Relaxed crystal structures

NdRh2Al10 (Cmcm), relaxed in r2SCAN:
{"group": "Cmcm", "cell": {"a": 9.015, "b": 10.279, "c": 9.137}, "sites": [["Nd", "4c", 0, 0.1258, 0.25], ["Rh", "8d", 0.25, 0.25, 0], ["Al", "8e", 0.2243, 0, 0], ["Al", "8f", 0, 0.1576, 0.6022], ["Al", "8f", 0, 0.3794, 0.0525], ["Al", "8g", 0.1467, 0.6277, 0.25], ["Al", "8g", 0.2303, 0.3684, 0.25]]}

LuFe2Al10 (Cmcm), relaxed in r2SCAN:
{"group": "Cmcm", "cell": {"a": 8.831, "b": 10.039, "c": 8.841}, "sites": [["Lu", "4c", 0, 0.1268, 0.25], ["Fe", "8d", 0.25, 0.25, 0], ["Al", "8e", 0.2268, 0, 0], ["Al", "8f", 0, 0.1573, 0.5963], ["Al", "8f", 0, 0.3743, 0.05], ["Al", "8g", 0.1515, 0.6292, 0.25], ["Al", "8g", 0.2259, 0.3593, 0.25]]}

PrRu2Al10 (Cmcm), relaxed in r2SCAN:
{"group": "Cmcm", "cell": {"a": 9.085, "b": 10.265, "c": 9.149}, "sites": [["Pr", "4c", 0, 0.1231, 0.25], ["Ru", "8d", 0.25, 0.25, 0], ["Al", "8e", 0.2287, 0, 0], ["Al", "8f", 0, 0.1624, 0.6014], ["Al", "8f", 0, 0.3779, 0.0515], ["Al", "8g", 0.1484, 0.6304, 0.25], ["Al", "8g", 0.2274, 0.3645, 0.25]]}

ThCo2Al10 (Cmcm), relaxed in r2SCAN:
{"group": "Cmcm", "cell": {"a": 8.876, "b": 10.167, "c": 8.986}, "sites": [["Th", "4c", 0, 0.1216, 0.25], ["Co", "8d", 0.25, 0.25, 0], ["Al", "8e", 0.226, 0, 0], ["Al", "8f", 0, 0.1615, 0.5995], ["Al", "8f", 0, 0.3786, 0.0535], ["Al", "8g", 0.1471, 0.6259, 0.25], ["Al", "8g", 0.2327, 0.3639, 0.25]]}
